Relaxed structures from a DFT study of the etch step (*Ge)(*GeH)(*Si)Si(OH) + HF(g) + H2O(g) → (*Ge)(*GeH)(*Si)SiF + H2O(g) + H2O(g) (HF replacing OH, with H2O as the proton's relay) on Si0.5Ge0.5(100), with OH on each dimer's Si and H on its Ge, on alternate sides of the row

They can include metastable forms, forms that only their symmetry keeps from distorting, and reference structures, such as a clean host or a free molecule. Many lattices were held, and may come from another functional. Learned potentials proposed many of the starting structures, and made any amorphous part.

A slab (1 F, 28 Ge, 27 H, 5 O and 28 Si atoms), relaxed in r2SCAN+rVV10 with the first 32 atoms held:
89
Lattice="11.0667 0 0 0 11.0667 0 0 0 27.5" pbc="T T F"
H 3.598 0.842 6.015
H 9.121 0.841 6.005
H 4.704 1.916 6.021
H 10.257 1.954 6.036
H 0.807 3.582 6.037
H 6.372 3.599 6.017
H 1.93 4.685 6.029
H 7.483 4.721 6.046
H 9.133 6.326 6.044
H 3.584 6.371 6
H 4.724 7.489 6.036
H 10.237 7.505 6.044
H 0.831 9.102 6.049
H 6.342 9.119 6.042
H 1.928 10.234 6.017
H 7.467 10.225 6.018
Ge 2.767 0 6.959
Ge 8.3 0 6.959
Si 0 2.767 6.959
Ge 5.533 2.767 6.959
Ge 2.767 5.533 6.959
Si 8.3 5.533 6.959
Si 0 8.3 6.959
Si 5.533 8.3 6.959
Si 1.383 1.383 8.343
Ge 6.917 1.383 8.343
Si 4.15 4.15 8.343
Ge 9.683 4.15 8.343
Si 1.383 6.917 8.343
Si 6.917 6.917 8.343
Ge 4.15 9.683 8.343
Ge 9.683 9.683 8.343
Si 2.721 2.814 9.672
Si 0.055 5.518 9.704
Ge 5.537 5.529 9.727
Ge 2.756 8.275 9.75
Si 8.252 8.301 9.686
Si 5.545 11.05 9.718
Ge 0.003 0.042 9.762
Ge 8.332 2.739 9.792
Ge 4.111 1.393 10.99
Ge 9.663 6.904 10.988
Si 1.381 4.144 11.135
Si 6.935 4.159 11.077
Si 1.395 9.697 11.068
Si 9.721 1.396 11.226
Ge 4.163 6.907 11.233
Ge 6.889 9.652 11.168
Ge 5.514 2.79 12.394
Si 8.284 5.542 12.367
Ge 11.044 8.326 12.383
Si 2.766 11.056 12.363
Si 0.051 2.774 12.553
Ge 8.332 11.044 12.61
Ge 2.741 5.492 12.654
Si 5.531 8.289 12.659
Si 1.444 1.301 13.803
Ge 9.663 4.227 13.842
Si 4.056 9.747 13.842
Ge 6.833 1.408 13.91
Si 6.985 6.824 13.858
Si 9.748 9.618 13.918
Ge 4.235 4.093 14.025
Ge 1.295 7 13.951
Si 4.998 0.419 15.084
Ge 7.81 3.281 15.118
Ge 8.803 7.768 15.123
Ge 2.198 8.936 15.139
Si 0.443 10.65 15.065
Ge 3.252 2.154 15.153
Si 6.123 5.061 15.174
Si 10.546 6.025 15.151
F 4.165 6.844 15.58
H 4.59 7.408 16.284
O 11.017 0.053 16.584
H 2.817 2.442 16.615
H 8.21 2.933 16.582
H 8.376 8.136 16.572
H 2.535 8.667 16.624
O 5.419 10.892 16.609
O 10.901 5.484 16.68
O 6.035 5.448 16.803
H 0.52 0.685 17.034
H 5.433 9.15 17.025
H 5.962 0.409 17.148
H 0.49 5.992 17.167
H 6.177 7.784 17.281
O 5.308 8.204 17.255
H 6.561 4.859 17.353

A slab (1 F, 28 Ge, 27 H, 5 O and 28 Si atoms), relaxed in r2SCAN+rVV10 with the first 32 atoms held:
89
Lattice="11.0667 0 0 0 11.0667 0 0 0 27.5" pbc="T T F"
H 3.598 0.842 6.015
H 9.121 0.841 6.005
H 4.704 1.916 6.021
H 10.257 1.954 6.036
H 0.807 3.582 6.037
H 6.372 3.599 6.017
H 1.93 4.685 6.029
H 7.483 4.721 6.046
H 9.133 6.326 6.044
H 3.584 6.371 6
H 4.724 7.489 6.036
H 10.237 7.505 6.044
H 0.831 9.102 6.049
H 6.342 9.119 6.042
H 1.928 10.234 6.017
H 7.467 10.225 6.018
Ge 2.767 0 6.959
Ge 8.3 0 6.959
Si 0 2.767 6.959
Ge 5.533 2.767 6.959
Ge 2.767 5.533 6.959
Si 8.3 5.533 6.959
Si 0 8.3 6.959
Si 5.533 8.3 6.959
Si 1.383 1.383 8.343
Ge 6.917 1.383 8.343
Si 4.15 4.15 8.343
Ge 9.683 4.15 8.343
Si 1.383 6.917 8.343
Si 6.917 6.917 8.343
Ge 4.15 9.683 8.343
Ge 9.683 9.683 8.343
Si 2.719 2.814 9.674
Si 0.052 5.517 9.704
Ge 5.542 5.522 9.727
Ge 2.76 8.269 9.748
Si 8.255 8.301 9.686
Si 5.542 11.06 9.716
Ge 0 0.043 9.762
Ge 8.332 2.738 9.796
Ge 4.118 1.407 11
Ge 9.659 6.898 10.994
Si 1.366 4.134 11.134
Si 6.936 4.155 11.086
Si 1.393 9.692 11.06
Si 9.724 1.398 11.233
Ge 4.164 6.894 11.229
Ge 6.901 9.673 11.154
Si 2.762 11.055 12.347
Ge 5.526 2.79 12.422
Si 8.299 5.522 12.379
Ge 11.046 8.322 12.384
Si 0.039 2.773 12.577
Ge 2.736 5.461 12.642
Si 5.557 8.292 12.616
Ge 8.333 11.061 12.625
Si 1.449 1.286 13.806
Si 6.995 6.832 13.825
Si 4.07 9.732 13.792
Ge 9.618 4.192 13.895
Ge 1.289 6.967 13.937
Si 9.763 9.626 13.922
Ge 6.863 1.443 13.959
Ge 4.229 4.086 14.043
Si 5.001 0.404 15.033
Ge 8.811 7.769 15.1
Ge 2.236 8.894 15.109
Si 0.477 10.623 15.075
Ge 3.256 2.133 15.159
Ge 7.662 3.415 15.17
Si 10.537 6.008 15.153
Si 5.864 5.363 15.29
F 4.596 6.644 15.623
H 5.069 7.62 16.456
O 0.016 0.015 16.607
H 2.829 2.384 16.631
H 8.164 2.968 16.591
H 8.361 8.135 16.558
H 2.651 8.584 16.574
O 5.404 10.797 16.565
O 10.892 5.506 16.697
H 5.494 9.298 16.819
O 6.178 5.503 16.94
H 0.513 0.744 16.991
H 6.525 8.04 17.039
H 5.959 0.286 17.126
O 5.584 8.305 17.081
H 6.865 4.901 17.245
H 0.413 6.078 17.201

A slab (1 F, 28 Ge, 27 H, 5 O and 28 Si atoms), relaxed in r2SCAN+rVV10 with the first 32 atoms held:
89
Lattice="11.0667 0 0 0 11.0667 0 0 0 27.5" pbc="T T F"
H 3.598 0.842 6.015
H 9.121 0.841 6.005
H 4.704 1.916 6.021
H 10.257 1.954 6.036
H 0.807 3.582 6.037
H 6.372 3.599 6.017
H 1.93 4.685 6.029
H 7.483 4.721 6.046
H 9.133 6.326 6.044
H 3.584 6.371 6
H 4.724 7.489 6.036
H 10.237 7.505 6.044
H 0.831 9.102 6.049
H 6.342 9.119 6.042
H 1.928 10.234 6.017
H 7.467 10.225 6.018
Ge 2.767 0 6.959
Ge 8.3 0 6.959
Si 0 2.767 6.959
Ge 5.533 2.767 6.959
Ge 2.767 5.533 6.959
Si 8.3 5.533 6.959
Si 0 8.3 6.959
Si 5.533 8.3 6.959
Si 1.383 1.383 8.343
Ge 6.917 1.383 8.343
Si 4.15 4.15 8.343
Ge 9.683 4.15 8.343
Si 1.383 6.917 8.343
Si 6.917 6.917 8.343
Ge 4.15 9.683 8.343
Ge 9.683 9.683 8.343
Si 2.717 2.811 9.675
Si 0.041 5.519 9.708
Ge 5.541 5.527 9.726
Ge 2.764 8.274 9.742
Si 8.254 8.3 9.694
Si 5.548 11.043 9.716
Ge 0.003 0.044 9.765
Ge 8.335 2.746 9.791
Ge 4.111 1.38 10.983
Ge 9.648 6.895 11.013
Si 1.352 4.13 11.132
Si 6.943 4.167 11.081
Si 1.408 9.696 11.056
Si 9.72 1.407 11.229
Ge 4.17 6.911 11.226
Ge 6.902 9.662 11.177
Ge 5.54 2.759 12.365
Si 8.255 5.551 12.417
Ge 11.065 8.322 12.367
Si 2.767 11.051 12.367
Ge 8.342 0.004 12.621
Si 0.026 2.775 12.59
Ge 2.725 5.484 12.605
Si 5.542 8.292 12.661
Si 1.45 1.294 13.818
Si 4.081 9.754 13.84
Ge 6.842 1.432 13.945
Ge 4.22 4.073 13.927
Ge 9.623 4.234 13.906
Si 6.97 6.859 13.928
Ge 1.299 6.974 13.939
Si 9.783 9.629 13.885
Si 5.004 0.426 15.103
Ge 3.265 2.17 15.136
Si 6.03 5.055 15.147
Ge 8.816 7.831 15.119
Ge 2.249 8.892 15.129
Si 0.477 10.617 15.075
Ge 7.759 3.312 15.217
Si 10.521 6.075 15.156
H 2.838 2.507 16.589
F 5.401 5.411 16.595
H 8.511 8.295 16.553
H 2.651 8.548 16.59
O 5.379 10.913 16.633
O 11.044 11.052 16.597
H 8.154 2.912 16.652
O 10.847 5.648 16.741
O 5.938 8.082 16.999
H 5.708 9.025 16.965
H 0.555 0.579 17.087
H 0.596 5.996 17.113
H 5.108 7.609 17.115
H 5.87 0.445 17.205
O 7.952 5.699 17.443
H 7.487 6.542 17.543
H 8.89 5.887 17.578

A slab (1 F, 28 Ge, 27 H, 5 O and 28 Si atoms), relaxed in r2SCAN+rVV10 with the first 32 atoms held:
89
Lattice="11.0667 0 0 0 11.0667 0 0 0 27.5" pbc="T T F"
H 3.598 0.842 6.015
H 9.121 0.841 6.005
H 4.704 1.916 6.021
H 10.257 1.954 6.036
H 0.807 3.582 6.037
H 6.372 3.599 6.017
H 1.93 4.685 6.029
H 7.483 4.721 6.046
H 9.133 6.326 6.044
H 3.584 6.371 6
H 4.724 7.489 6.036
H 10.237 7.505 6.044
H 0.831 9.102 6.049
H 6.342 9.119 6.042
H 1.928 10.234 6.017
H 7.467 10.225 6.018
Ge 2.767 0 6.959
Ge 8.3 0 6.959
Si 0 2.767 6.959
Ge 5.533 2.767 6.959
Ge 2.767 5.533 6.959
Si 8.3 5.533 6.959
Si 0 8.3 6.959
Si 5.533 8.3 6.959
Si 1.383 1.383 8.343
Ge 6.917 1.383 8.343
Si 4.15 4.15 8.343
Ge 9.683 4.15 8.343
Si 1.383 6.917 8.343
Si 6.917 6.917 8.343
Ge 4.15 9.683 8.343
Ge 9.683 9.683 8.343
Si 2.723 2.81 9.673
Si 0.052 5.517 9.705
Ge 5.536 5.529 9.725
Ge 2.755 8.275 9.745
Si 8.255 8.304 9.689
Si 5.547 11.053 9.718
Ge 0 0.042 9.765
Ge 8.331 2.74 9.792
Ge 4.117 1.394 10.996
Ge 9.665 6.904 10.994
Si 1.365 4.128 11.131
Si 6.932 4.159 11.077
Si 1.4 9.697 11.066
Si 9.715 1.396 11.232
Ge 4.163 6.913 11.226
Ge 6.905 9.672 11.17
Ge 5.526 2.784 12.403
Si 8.278 5.543 12.367
Ge 11.051 8.329 12.388
Si 2.771 11.052 12.362
Si 0.038 2.762 12.569
Ge 2.734 5.478 12.621
Si 5.541 8.304 12.638
Ge 8.337 11.065 12.644
Si 1.448 1.285 13.81
Si 6.984 6.845 13.842
Si 4.094 9.768 13.835
Ge 9.638 4.226 13.856
Ge 1.304 6.976 13.942
Si 9.766 9.617 13.936
Ge 6.829 1.428 13.963
Ge 4.218 4.093 14
Si 4.989 0.432 15.139
Ge 3.242 2.163 15.149
Si 10.519 6.059 15.127
Ge 8.778 7.789 15.136
Ge 2.264 8.897 15.116
Si 0.485 10.612 15.089
Ge 7.765 3.338 15.168
Si 6.063 5.124 15.161
H 2.775 2.461 16.594
H 8.191 3.002 16.622
H 8.367 8.133 16.582
H 2.677 8.578 16.581
O 0.02 11.041 16.622
O 10.983 5.641 16.69
O 5.766 5.704 16.666
O 5.321 10.919 16.655
H 0.669 0.446 17.154
H 5.7 0.466 17.291
H 5.268 5.118 17.275
H 10.273 5.402 17.296
H 2.763 6.73 17.331
H 1.524 5.788 17.374
O 2.404 5.952 17.776
H 3.378 4.889 17.985
F 4.117 4.245 18.124

A slab (1 F, 28 Ge, 27 H, 5 O and 28 Si atoms), relaxed in r2SCAN+rVV10 with the first 32 atoms held:
89
Lattice="11.0667 0 0 0 11.0667 0 0 0 27.5" pbc="T T F"
H 3.598 0.842 6.015
H 9.121 0.841 6.005
H 4.704 1.916 6.021
H 10.257 1.954 6.036
H 0.807 3.582 6.037
H 6.372 3.599 6.017
H 1.93 4.685 6.029
H 7.483 4.721 6.046
H 9.133 6.326 6.044
H 3.584 6.371 6
H 4.724 7.489 6.036
H 10.237 7.505 6.044
H 0.831 9.102 6.049
H 6.342 9.119 6.042
H 1.928 10.234 6.017
H 7.467 10.225 6.018
Ge 2.767 0 6.959
Ge 8.3 0 6.959
Si 0 2.767 6.959
Ge 5.533 2.767 6.959
Ge 2.767 5.533 6.959
Si 8.3 5.533 6.959
Si 0 8.3 6.959
Si 5.533 8.3 6.959
Si 1.383 1.383 8.343
Ge 6.917 1.383 8.343
Si 4.15 4.15 8.343
Ge 9.683 4.15 8.343
Si 1.383 6.917 8.343
Si 6.917 6.917 8.343
Ge 4.15 9.683 8.343
Ge 9.683 9.683 8.343
Si 2.722 2.81 9.674
Si 0.054 5.515 9.704
Ge 5.537 5.529 9.725
Ge 2.754 8.276 9.746
Si 8.253 8.304 9.687
Si 5.545 11.055 9.719
Ge 0.001 0.043 9.764
Ge 8.332 2.737 9.792
Ge 4.113 1.394 10.999
Ge 9.666 6.906 10.988
Si 1.368 4.128 11.134
Si 6.933 4.157 11.074
Si 1.397 9.698 11.067
Si 9.718 1.395 11.232
Ge 4.16 6.91 11.225
Ge 6.904 9.673 11.168
Ge 5.522 2.788 12.402
Si 8.295 5.531 12.358
Ge 11.048 8.328 12.384
Si 2.772 11.047 12.367
Si 0.039 2.761 12.57
Ge 2.72 5.494 12.628
Si 5.534 8.307 12.633
Ge 8.338 11.061 12.642
Si 1.446 1.28 13.81
Si 6.997 6.851 13.813
Si 4.086 9.758 13.847
Ge 9.661 4.237 13.863
Ge 1.279 6.978 13.947
Si 9.761 9.61 13.936
Ge 6.824 1.423 13.952
Ge 4.19 4.087 14.002
Si 4.994 0.424 15.137
Si 6.091 5.085 15.074
Ge 8.793 7.764 15.133
Ge 2.253 8.884 15.128
Si 0.48 10.608 15.093
Ge 3.243 2.148 15.156
Ge 7.793 3.316 15.151
Si 10.535 6.039 15.194
H 2.778 2.441 16.602
H 8.162 3.012 16.623
H 8.321 8.127 16.563
H 2.667 8.538 16.585
O 11.062 11.059 16.613
O 5.726 5.607 16.658
O 10.866 5.648 16.747
O 5.342 10.928 16.657
O 2.47 5.423 16.905
H 0.755 5.5 16.94
H 6.366 6.221 17.041
H 2.888 6.288 16.975
H 0.609 0.525 17.127
H 5.695 0.498 17.286
H 3.029 4.822 17.428
H 5.069 4.619 17.624
F 4.514 4.009 18.132

A slab (1 F, 28 Ge, 27 H, 5 O and 28 Si atoms), relaxed in r2SCAN+rVV10 with the first 32 atoms held:
89
Lattice="11.0667 0 0 0 11.0667 0 0 0 27.5" pbc="T T F"
H 3.598 0.842 6.015
H 9.121 0.841 6.005
H 4.704 1.916 6.021
H 10.257 1.954 6.036
H 0.807 3.582 6.037
H 6.372 3.599 6.017
H 1.93 4.685 6.029
H 7.483 4.721 6.046
H 9.133 6.326 6.044
H 3.584 6.371 6
H 4.724 7.489 6.036
H 10.237 7.505 6.044
H 0.831 9.102 6.049
H 6.342 9.119 6.042
H 1.928 10.234 6.017
H 7.467 10.225 6.018
Ge 2.767 0 6.959
Ge 8.3 0 6.959
Si 0 2.767 6.959
Ge 5.533 2.767 6.959
Ge 2.767 5.533 6.959
Si 8.3 5.533 6.959
Si 0 8.3 6.959
Si 5.533 8.3 6.959
Si 1.383 1.383 8.343
Ge 6.917 1.383 8.343
Si 4.15 4.15 8.343
Ge 9.683 4.15 8.343
Si 1.383 6.917 8.343
Si 6.917 6.917 8.343
Ge 4.15 9.683 8.343
Ge 9.683 9.683 8.343
Si 2.722 2.81 9.674
Si 0.053 5.516 9.704
Ge 5.538 5.527 9.725
Ge 2.754 8.277 9.746
Si 8.253 8.306 9.689
Si 5.546 11.053 9.718
Ge 0.001 0.042 9.765
Ge 8.335 2.736 9.791
Ge 4.113 1.389 10.997
Ge 9.665 6.907 10.989
Si 1.365 4.128 11.132
Si 6.934 4.153 11.074
Si 1.398 9.699 11.067
Si 9.717 1.394 11.236
Ge 4.164 6.911 11.222
Ge 6.905 9.675 11.172
Ge 5.537 2.767 12.397
Si 8.29 5.534 12.359
Ge 11.045 8.332 12.385
Si 2.769 11.049 12.369
Si 0.04 2.761 12.575
Ge 2.726 5.489 12.617
Si 5.534 8.308 12.633
Ge 8.332 0.003 12.651
Si 1.453 1.288 13.82
Si 6.995 6.85 13.819
Si 4.084 9.761 13.841
Ge 9.638 4.223 13.861
Ge 1.291 6.98 13.936
Si 9.764 9.62 13.936
Ge 6.821 1.421 13.979
Ge 4.206 4.076 13.973
Si 6.07 5.094 15.088
Si 10.539 6.022 15.15
Ge 8.804 7.77 15.127
Ge 2.256 8.881 15.128
Si 0.487 10.612 15.094
Si 4.995 0.402 15.164
Ge 3.259 2.153 15.16
Ge 7.78 3.322 15.181
H 2.795 2.505 16.596
H 8.184 3.022 16.64
O 5.668 5.621 16.647
H 8.347 8.123 16.565
H 2.66 8.524 16.581
O 0.018 11.059 16.622
O 10.894 5.475 16.676
O 5.325 10.887 16.661
H 5.985 6.505 16.867
H 0.571 0.642 17.068
H 0.319 6.072 17.249
H 5.637 0.48 17.313
H 5.188 4.571 17.902
F 6.157 1.781 18.276
H 5.655 2.623 18.376
O 4.923 3.889 18.565
H 5.124 4.262 19.429

A slab (1 F, 28 Ge, 27 H, 5 O and 28 Si atoms), relaxed in r2SCAN+rVV10 with the first 32 atoms held:
89
Lattice="11.0667 0 0 0 11.0667 0 0 0 27.5" pbc="T T F"
H 3.598 0.842 6.015
H 9.121 0.841 6.005
H 4.704 1.916 6.021
H 10.257 1.954 6.036
H 0.807 3.582 6.037
H 6.372 3.599 6.017
H 1.93 4.685 6.029
H 7.483 4.721 6.046
H 9.133 6.326 6.044
H 3.584 6.371 6
H 4.724 7.489 6.036
H 10.237 7.505 6.044
H 0.831 9.102 6.049
H 6.342 9.119 6.042
H 1.928 10.234 6.017
H 7.467 10.225 6.018
Ge 2.767 0 6.959
Ge 8.3 0 6.959
Si 0 2.767 6.959
Ge 5.533 2.767 6.959
Ge 2.767 5.533 6.959
Si 8.3 5.533 6.959
Si 0 8.3 6.959
Si 5.533 8.3 6.959
Si 1.383 1.383 8.343
Ge 6.917 1.383 8.343
Si 4.15 4.15 8.343
Ge 9.683 4.15 8.343
Si 1.383 6.917 8.343
Si 6.917 6.917 8.343
Ge 4.15 9.683 8.343
Ge 9.683 9.683 8.343
Si 2.719 2.815 9.672
Si 0.049 5.52 9.703
Ge 5.546 5.522 9.727
Ge 2.758 8.274 9.748
Si 8.252 8.304 9.689
Si 5.545 11.051 9.716
Ge 11.065 0.046 9.762
Ge 8.335 2.737 9.794
Ge 4.115 1.396 10.986
Ge 9.659 6.903 10.994
Si 1.365 4.138 11.129
Si 6.945 4.156 11.087
Si 1.395 9.7 11.059
Si 9.719 1.397 11.237
Ge 4.174 6.907 11.223
Ge 6.898 9.668 11.17
Ge 5.535 2.766 12.396
Si 8.289 5.54 12.386
Ge 11.046 8.333 12.375
Si 2.763 11.061 12.351
Si 0.038 2.779 12.57
Ge 2.734 5.491 12.62
Si 5.545 8.292 12.647
Ge 8.332 11.054 12.636
Si 1.446 1.301 13.801
Si 4.069 9.756 13.815
Ge 9.659 4.238 13.886
Si 6.991 6.833 13.869
Ge 1.3 6.997 13.928
Si 9.749 9.603 13.925
Ge 6.839 1.419 13.967
Ge 4.219 4.08 13.977
Si 4.987 0.401 15.107
Ge 2.218 8.934 15.106
Si 0.452 10.641 15.055
Ge 3.254 2.155 15.151
Ge 7.794 3.316 15.179
Si 6.072 5.066 15.153
Si 10.585 6.038 15.183
Ge 8.813 7.759 15.155
O 11.039 0.021 16.579
H 2.815 2.473 16.605
H 8.188 2.971 16.634
H 8.371 8.15 16.586
H 2.556 8.686 16.589
O 5.312 10.794 16.615
O 5.74 5.498 16.718
O 11.033 5.573 16.703
H 4.795 5.519 16.96
H 0.828 5.877 17.014
H 0.549 0.625 17.057
H 5.79 0.277 17.246
H 5.023 8.98 17.208
F 3.243 6.347 17.324
H 5.717 7.575 17.301
H 3.811 7.15 17.438
O 4.962 8.096 17.615

A slab (1 F, 28 Ge, 23 H, 3 O and 28 Si atoms), relaxed in r2SCAN+rVV10 with the first 32 atoms held:
83
Lattice="11.0667 0 0 0 11.0667 0 0 0 27.5" pbc="T T F"
H 3.598 0.842 6.015
H 9.121 0.841 6.006
H 4.704 1.916 6.021
H 10.257 1.954 6.036
H 0.807 3.582 6.037
H 6.372 3.599 6.017
H 1.93 4.685 6.029
H 7.483 4.721 6.046
H 9.133 6.326 6.044
H 3.584 6.371 6
H 4.724 7.488 6.036
H 10.237 7.505 6.044
H 0.831 9.102 6.049
H 6.342 9.119 6.042
H 1.928 10.234 6.017
H 7.467 10.225 6.018
Ge 2.767 0 6.959
Ge 8.3 0 6.959
Si 0 2.767 6.959
Ge 5.533 2.767 6.959
Ge 2.767 5.533 6.959
Si 8.3 5.533 6.959
Si 0 8.3 6.959
Si 5.533 8.3 6.959
Si 1.383 1.383 8.343
Ge 6.917 1.383 8.343
Si 4.15 4.15 8.343
Ge 9.683 4.15 8.343
Si 1.383 6.917 8.343
Si 6.917 6.917 8.343
Ge 4.15 9.683 8.343
Ge 9.683 9.683 8.343
Si 2.721 2.809 9.674
Si 0.05 5.516 9.706
Ge 5.537 5.53 9.725
Ge 2.755 8.277 9.746
Si 8.254 8.303 9.69
Si 5.547 11.05 9.719
Ge 0.002 0.042 9.765
Ge 8.334 2.739 9.792
Ge 4.112 1.387 10.995
Ge 9.662 6.903 10.997
Si 1.365 4.129 11.132
Si 6.936 4.161 11.074
Si 1.399 9.698 11.069
Si 9.719 1.396 11.232
Ge 4.165 6.915 11.226
Ge 6.904 9.668 11.173
Ge 5.532 2.776 12.387
Si 8.278 5.54 12.376
Ge 11.051 8.326 12.385
Si 2.769 11.05 12.373
Si 0.04 2.763 12.575
Ge 2.724 5.493 12.617
Si 5.537 8.304 12.646
Ge 8.341 11.06 12.64
Si 1.447 1.287 13.822
Si 4.082 9.76 13.849
Ge 6.831 1.424 13.95
Ge 9.643 4.226 13.865
Si 6.988 6.85 13.856
Ge 1.291 6.979 13.947
Si 9.766 9.611 13.931
Ge 4.205 4.082 13.97
Si 5.001 0.423 15.133
Si 6.072 5.071 15.108
Ge 8.801 7.779 15.142
Ge 2.254 8.887 15.137
Si 0.48 10.608 15.091
Ge 3.257 2.159 15.151
Ge 7.785 3.311 15.174
Si 10.53 6.028 15.161
H 2.819 2.491 16.601
H 8.174 2.982 16.634
F 5.71 5.512 16.62
H 8.366 8.148 16.578
H 2.657 8.544 16.591
O 11.058 11.049 16.615
O 10.869 5.466 16.683
O 5.357 10.927 16.651
H 0.581 0.561 17.108
H 5.867 0.439 17.225
H 0.157 6.099 17.315

A slab (1 F, 28 Ge, 23 H, 3 O and 28 Si atoms), relaxed in r2SCAN+rVV10 with the first 32 atoms held:
83
Lattice="11.0667 0 0 0 11.0667 0 0 0 27.5" pbc="T T F"
H 3.598 0.842 6.015
H 9.121 0.841 6.005
H 4.704 1.916 6.021
H 10.257 1.954 6.036
H 0.807 3.582 6.037
H 6.372 3.599 6.017
H 1.93 4.685 6.029
H 7.483 4.721 6.046
H 9.133 6.326 6.044
H 3.584 6.371 6
H 4.724 7.489 6.036
H 10.237 7.505 6.044
H 0.831 9.102 6.049
H 6.342 9.119 6.042
H 1.928 10.234 6.017
H 7.467 10.225 6.018
Ge 2.767 0 6.959
Ge 8.3 0 6.959
Si 0 2.767 6.959
Ge 5.533 2.767 6.959
Ge 2.767 5.533 6.959
Si 8.3 5.533 6.959
Si 0 8.3 6.959
Si 5.533 8.3 6.959
Si 1.383 1.383 8.343
Ge 6.917 1.383 8.343
Si 4.15 4.15 8.343
Ge 9.683 4.15 8.343
Si 1.383 6.917 8.343
Si 6.917 6.917 8.343
Ge 4.15 9.683 8.343
Ge 9.683 9.683 8.343
Si 2.721 2.81 9.673
Si 0.05 5.517 9.705
Ge 5.537 5.529 9.725
Ge 2.755 8.277 9.746
Si 8.255 8.303 9.689
Si 5.546 11.05 9.718
Ge 0.002 0.041 9.764
Ge 8.334 2.738 9.791
Ge 4.11 1.387 10.993
Ge 9.661 6.903 10.996
Si 1.364 4.13 11.13
Si 6.936 4.159 11.073
Si 1.399 9.697 11.068
Si 9.719 1.395 11.231
Ge 4.166 6.916 11.225
Ge 6.904 9.667 11.172
Ge 5.531 2.774 12.386
Si 8.278 5.54 12.374
Ge 11.05 8.326 12.384
Si 2.77 11.049 12.37
Si 0.041 2.762 12.571
Ge 2.725 5.493 12.614
Si 5.538 8.303 12.647
Ge 8.341 11.058 12.638
Si 1.448 1.286 13.817
Si 4.082 9.758 13.848
Ge 6.83 1.421 13.949
Ge 9.643 4.224 13.86
Si 6.99 6.849 13.857
Ge 1.291 6.979 13.943
Si 9.766 9.611 13.932
Ge 4.206 4.083 13.967
Si 4.998 0.424 15.133
Ge 3.255 2.161 15.147
Si 6.074 5.067 15.106
Ge 8.804 7.776 15.144
Ge 2.253 8.886 15.135
Si 0.482 10.61 15.088
Ge 7.789 3.308 15.171
Si 10.533 6.024 15.157
H 2.815 2.497 16.595
H 8.18 2.98 16.631
F 5.713 5.502 16.62
H 8.369 8.148 16.579
H 2.654 8.542 16.59
O 0 11.058 16.612
O 10.881 5.462 16.677
O 5.345 10.93 16.653
H 0.591 0.575 17.098
H 5.849 0.443 17.232
H 0.251 6.073 17.278
